Relaxed surfaces of Y2Si2O7 (C2)

Miller indices refer to the conventional cell with roughly a = 25.5 Å, b = 6.5 Å, c = 6.6 Å, beta = 102.9°. A slab's termination, or an adsorbate's site, needn't be the most stable one. Unless it was free, the lattice is the bulk crystal's, which may come from another functional.

A (100) slab (28 O, 8 Si and 8 Y atoms), relaxed in r2SCAN+rVV10:
44
Lattice="6.538 0 0 0 6.6352 0 0 0 26.4609" pbc="T T F"
O 4.728 0.947 7.889
O 0.396 3.153 8.015
O 3.546 3.51 8.189
O 1.406 5.713 8.17
Y 3.615 5.642 8.589
Y 0.369 1.109 8.692
Si 3.938 2.089 8.776
Si 0.505 4.513 8.818
O 5.712 5.365 9.306
O 2.7 1.199 9.417
O 5.088 2.355 9.973
O 1.033 4.153 10.368
O 3.389 5.239 10.837
O 0.398 0.912 10.971
Si 5.615 1.795 11.42
Si 2.221 4.288 11.495
Y 5.672 5.24 11.644
Y 2.484 0.765 11.821
O 4.661 0.621 11.944
O 2.762 2.905 12.026
O 5.832 3.064 12.372
O 1.499 5.285 12.604
O 4.768 5.125 13.857
O 2.563 0.71 14.089
O 6.031 0.869 14.435
O 1.392 3.153 14.517
Y 5.753 3.009 14.64
Y 2.403 5.169 14.817
Si 2.345 1.98 15.041
Si 5.49 6.122 14.966
O 3.667 2.863 15.489
O 0.12 5.17 15.624
O 4.302 6.257 16.093
O 1.819 1.42 16.488
O 5.969 2.576 17.044
O 2.443 5.045 17.155
Si 3.774 5.897 17.643
Si 0.669 1.685 17.685
Y 3.638 2.665 17.769
Y 0.346 4.768 17.872
O 0.276 0.265 18.272
O 4.675 4.697 18.291
O 3.665 0.622 18.446
O 1.459 2.828 18.572

A (010) slab (112 O, 32 Si and 32 Y atoms), relaxed in r2SCAN+rVV10 with the first 86 atoms held:
176
Lattice="6.6352 0 0 0.9136 24.8987 0 0 0 29.5908" pbc="T T F"
O 5.281 3.887 12.007
O 0.697 11.137 11.971
O 6.852 13.762 11.971
O 2.268 21.011 12.007
Y 5.567 1.481 12.066
O 2.913 8.423 12.134
Y 2.753 10.841 12.108
Y 4.796 14.058 12.108
O 4.636 16.475 12.134
Y 1.982 23.418 12.066
Si 2.019 1.847 12.234
Si 5.862 10.668 12.201
Si 1.687 14.231 12.201
Si 5.53 23.052 12.234
O 1.144 0.644 12.933
O 5.873 9.144 12.855
O 1.676 15.755 12.855
O 6.405 24.255 12.933
O 4.858 11.675 13.022
O 2.691 13.224 13.022
O 0.69 5.153 13.164
O 6.859 19.745 13.164
O 5.146 6.823 13.369
O 2.403 18.076 13.369
O 2.027 2.939 13.466
O 5.521 21.96 13.466
Si 6.069 8.019 14.049
Si 1.48 16.879 14.049
Si 1.773 4.426 14.089
Si 5.775 20.473 14.089
O 5.521 2.199 14.188
Y 5.354 4.649 14.199
Y 2.195 20.25 14.199
O 2.028 22.7 14.188
O 3.133 5.24 14.316
Y 3.052 7.578 14.255
O 2.812 10.066 14.344
O 4.737 14.833 14.344
Y 4.496 17.321 14.255
O 4.416 19.659 14.316
O 0.911 7.673 14.46
O 6.638 17.226 14.46
O 6.935 10.906 14.993
O 0.614 13.993 14.993
O 3.077 1.313 15.24
O 4.472 23.586 15.24
O 5.129 8.562 15.276
Y 4.843 10.968 15.335
Y 2.706 13.93 15.335
O 2.42 16.337 15.276
Y 1.021 1.608 15.377
O 0.861 4.026 15.403
O 6.688 20.873 15.403
Y 6.527 23.29 15.377
Si 4.548 1.781 15.471
Si 1.755 10.603 15.503
Si 5.793 14.296 15.503
Si 3.001 23.117 15.471
O 4.537 3.306 16.124
O 3.012 21.593 16.124
O 2.63 11.805 16.202
O 4.919 13.094 16.202
O 5.552 0.775 16.291
O 1.997 24.124 16.291
O 3.085 7.296 16.433
O 4.464 17.603 16.433
O 5.264 5.626 16.638
O 2.285 19.273 16.638
O 1.747 9.51 16.735
O 5.802 15.389 16.735
Si 4.34 4.43 17.318
Si 3.208 20.469 17.318
Si 2.001 8.024 17.358
Si 5.548 16.875 17.358
Y 0.722 4.871 17.524
Y 5.055 7.8 17.468
O 4.889 10.251 17.457
O 2.66 14.648 17.457
Y 2.493 17.099 17.468
Y 6.827 20.027 17.524
O 0.963 2.383 17.613
O 0.642 7.209 17.585
O 6.907 17.689 17.585
O 6.586 22.516 17.613
O 2.863 4.777 17.729
O 4.686 20.122 17.729
O 4.09 1.073 8.15
O 0.197 1.858 8.246
O 3.754 10.505 8.202
O 1.096 11.25 8.217
O 6.453 13.649 8.217
O 3.795 14.393 8.202
O 7.352 23.041 8.246
O 3.459 23.825 8.15
Si 5.373 1.715 8.905
Y 5.603 11.336 8.923
Y 1.946 13.562 8.923
Si 2.176 23.183 8.905
Si 2.378 10.668 9.009
Si 5.17 14.23 9.009
Y 2.03 1.181 9.108
Y 5.519 23.718 9.108
O 4.889 3.132 9.579
O 2.66 21.767 9.579
O 3.473 7.396 9.852
O 4.076 17.503 9.852
O 1.86 9.446 9.981
O 5.689 15.452 9.981
O 5.474 0.564 10.103
O 2.613 11.868 10.13
O 4.936 13.031 10.13
O 2.075 24.335 10.103
O 5.453 5.601 10.234
O 2.096 19.298 10.234
Si 4.493 4.337 10.619
Si 3.056 20.562 10.619
Si 2.249 8.003 10.66
Si 5.3 16.896 10.66
O 2.927 4.579 10.77
O 0.882 7.149 10.834
O 5.104 10.19 10.807
O 2.445 14.709 10.807
O 6.667 17.75 10.834
O 4.622 20.32 10.77
Y 0.791 4.831 10.994
Y 5.206 7.679 11.02
Y 2.343 17.22 11.02
Y 6.758 20.068 10.994
O 0.994 2.429 11.079
O 6.555 22.47 11.079
O 3.394 1.486 11.561
O 4.155 23.413 11.561
O 3.526 1.588 18.252
O 4.023 23.31 18.252
Y 5.628 1.441 18.496
Y 2.753 10.992 18.499
Y 4.796 13.907 18.499
Y 1.921 23.458 18.496
O 5.302 3.895 18.593
O 2.247 21.004 18.593
Si 2.047 1.828 18.767
O 2.715 8.435 18.779
Si 5.768 10.639 18.834
O 0.676 10.934 18.768
O 6.873 13.965 18.768
Si 1.781 14.26 18.834
O 4.834 16.464 18.779
Si 5.501 23.071 18.767
O 1.163 0.559 19.251
O 6.386 24.34 19.251
O 4.825 11.822 19.36
O 2.723 13.077 19.36
O 4.922 6.734 19.488
O 2.627 18.165 19.488
O 5.533 9.202 19.602
O 2.016 15.696 19.602
O 0.935 5.301 19.692
O 6.614 19.598 19.692
O 2.109 2.87 20.014
O 5.44 22.028 20.014
Y 5.324 4.934 20.642
Y 2.181 7.154 20.594
Si 5.306 7.932 20.612
Si 2.243 16.967 20.612
Y 5.368 17.745 20.594
Y 2.224 19.965 20.642
Si 1.625 4.22 20.753
Si 5.924 20.679 20.753
O 2.973 5.045 21.217
O 4.576 19.854 21.217
O 6.704 7.467 21.267
O 0.845 17.432 21.267
O 3.969 8.024 21.49
O 3.579 16.875 21.49
O 0.322 3.95 21.672
O 7.226 20.949 21.672

A (20-1) slab (56 O, 16 Si and 16 Y atoms), relaxed in r2SCAN+rVV10 with the first 42 atoms held:
88
Lattice="6.538 0 0 3.269 13.009 0 0 0 29.6701" pbc="T T F"
O 4.932 6.098 11.89
O 3.287 0.56 11.958
Si 2.343 3.574 11.967
O 0.265 0.224 12.271
Y 2.493 7.006 12.26
Si 3.764 9.985 12.321
O 6.839 7.757 12.411
O 2.482 9.303 13.13
Si 3.797 0.428 13.439
O 5.879 3.998 13.357
Y 6.898 9.976 13.383
O 2.753 3.477 13.481
O 4.584 10.657 13.573
O 5.029 1.476 13.748
O 7.765 12.032 13.927
O 7.996 5.952 14
Y 5.817 6.213 14.113
Y 3.671 12.919 14.324
Si 5.651 2.825 14.422
O 3.697 6.981 14.491
O 2.638 0.635 14.605
O 5.907 8.524 15.065
O 6.966 2.178 15.179
Si 2.382 6.334 15.248
Y 3.671 9.248 15.346
Y 2.548 2.946 15.558
O 4.727 3.207 15.67
O 7.765 10.135 15.743
O 8.298 7.683 15.922
O 4.584 11.511 16.097
O 6.022 5.682 16.189
Si 7.066 8.731 16.231
O 2.61 5.16 16.313
Y 6.898 12.191 16.287
O 9.02 12.865 16.54
O 3.57 1.402 17.259
Si 3.764 12.183 17.349
Y 5.762 2.152 17.41
O 3.534 8.935 17.399
Si 5.612 5.585 17.703
O 6.556 8.599 17.712
O 1.663 3.061 17.78
O 7.881 7.84 7.66
Y 5.97 8.721 8.204
O 3.737 9.106 8.191
Si 2.356 8.412 8.784
O 5.739 10.834 8.871
O 8.052 9.874 9.122
Y 3.573 11.347 9.128
O 7.872 12.381 9.468
O 1.289 0.368 9.732
O 5.892 7.489 9.84
Si 7.067 11.007 9.841
Y 3.572 1.275 10.105
O 2.556 7.599 10.14
O 5.69 1.881 10.357
Si 0.462 1.083 10.95
O 3.66 3.403 10.982
O 3.401 10.814 11.052
Y 5.86 4.034 11.226
O 6.727 10.637 11.342
O 1.285 2.46 11.375
Si 5.606 7.504 11.389
O 1.496 4.927 11.545
O 4.515 8.59 11.927
O 1.246 0.568 17.743
O 4.765 4.232 18.125
Si 2.337 1.655 18.281
O 4.554 6.699 18.295
O 6.727 11.531 18.328
Y 2.591 5.125 18.444
O 3.401 11.353 18.618
O 6.929 5.755 18.689
Si 3.731 8.076 18.72
O 2.421 7.277 19.313
O 5.825 1.56 19.53
Y 6.841 7.884 19.565
O 2.623 1.67 19.83
Si 7.067 11.16 19.829
O 4.558 8.791 19.939
O 7.872 9.787 20.202
Y 3.573 10.82 20.542
O 8.052 12.294 20.548
O 5.739 11.333 20.799
Si 5.625 0.746 20.886
O 0.468 0.053 21.479
Y 2.701 0.437 21.467
O 4.612 1.319 22.01

A (001) slab (56 O, 16 Si and 16 Y atoms), relaxed in r2SCAN+rVV10 with the first 32 atoms held:
88
Lattice="6.538 0 0 3.269 12.7738 0 0 0 28.0805" pbc="T T F"
O 2.61 8.369 11.8
Y 2.548 6.072 12.246
O 4.727 6.354 12.214
O 6.966 5.217 12.299
Si 3.764 12.056 12.405
O 2.638 3.593 12.568
Y 6.94 2.825 12.685
O 4.418 10.568 12.735
O 4.496 1.858 12.781
Si 5.612 9.428 12.796
O 1.315 0.488 13.158
Y 6.898 12.577 13.331
O 9.02 11.867 13.446
O 6.839 10.168 13.591
Y 2.493 9.442 13.833
O 4.932 8.469 13.964
O 8.201 7.276 14.117
Y 5.762 6.304 14.248
O 3.57 5.578 14.49
O 5.751 3.879 14.634
Y 3.629 3.169 14.75
O 1.315 2.484 14.923
O 4.496 1.114 15.3
O 7.687 5.178 15.345
Si 2.343 6.317 15.285
Y 0.402 0.147 15.396
O 5.907 12.153 15.512
Si 7.033 3.69 15.675
Y 5.817 9.674 15.835
O 3.697 10.529 15.781
O 7.996 9.392 15.866
O 5.879 7.377 16.28
O 7.928 5.456 7.685
O 3.904 4.23 7.926
Y 6.09 4.466 8.2
Y 3.717 1.652 8.449
O 5.873 2.257 8.353
O 1.481 0.603 8.576
O 1.676 3.177 8.574
Si 2.489 4.712 8.623
O 7.844 12.421 8.797
O 5.899 10.579 9.138
Y 3.751 11.367 9.116
Si 0.737 1.924 9.166
O 7.886 7.912 9.416
O 3.746 9.051 9.394
Y 5.817 8.269 9.516
O 5.823 5.902 9.824
Si 7.11 11.416 9.874
O 2.676 5.257 10.125
Si 2.363 8.806 10.234
O 8.358 10.369 10.181
O 3.39 2.102 10.378
O 7.072 2.2 10.711
O 3.477 12.296 10.9
Si 5.649 5.402 11.34
O 6.625 12.026 11.272
O 5.058 3.879 11.382
O 6.077 8.682 11.51
Si 3.807 2.847 11.687
Si 3.807 0.125 16.394
O 2.808 7.064 16.571
Si 8.918 10.344 16.741
O 8.327 11.867 16.698
O 3.356 3.72 16.809
O 6.746 3.449 17.18
O 0.534 0.772 17.37
O 3.39 0.87 17.703
Si 5.632 6.939 17.847
O 5.089 5.377 17.899
O 5.945 10.488 17.956
Si 3.841 4.33 18.207
O 2.554 9.844 18.257
Y 2.548 7.476 18.565
O 7.015 6.695 18.686
O 4.617 7.834 18.665
Si 0.737 1.048 18.915
O 2.63 5.167 18.943
Y 7.02 4.379 18.964
O 4.575 3.324 19.284
O 1.481 2.369 19.505
Si 5.758 11.034 19.457
O 4.945 12.569 19.507
Y 3.717 1.32 19.632
O 5.873 0.715 19.728
Y 9.359 11.279 19.881
O 7.173 11.516 20.154
O 4.659 10.29 20.396
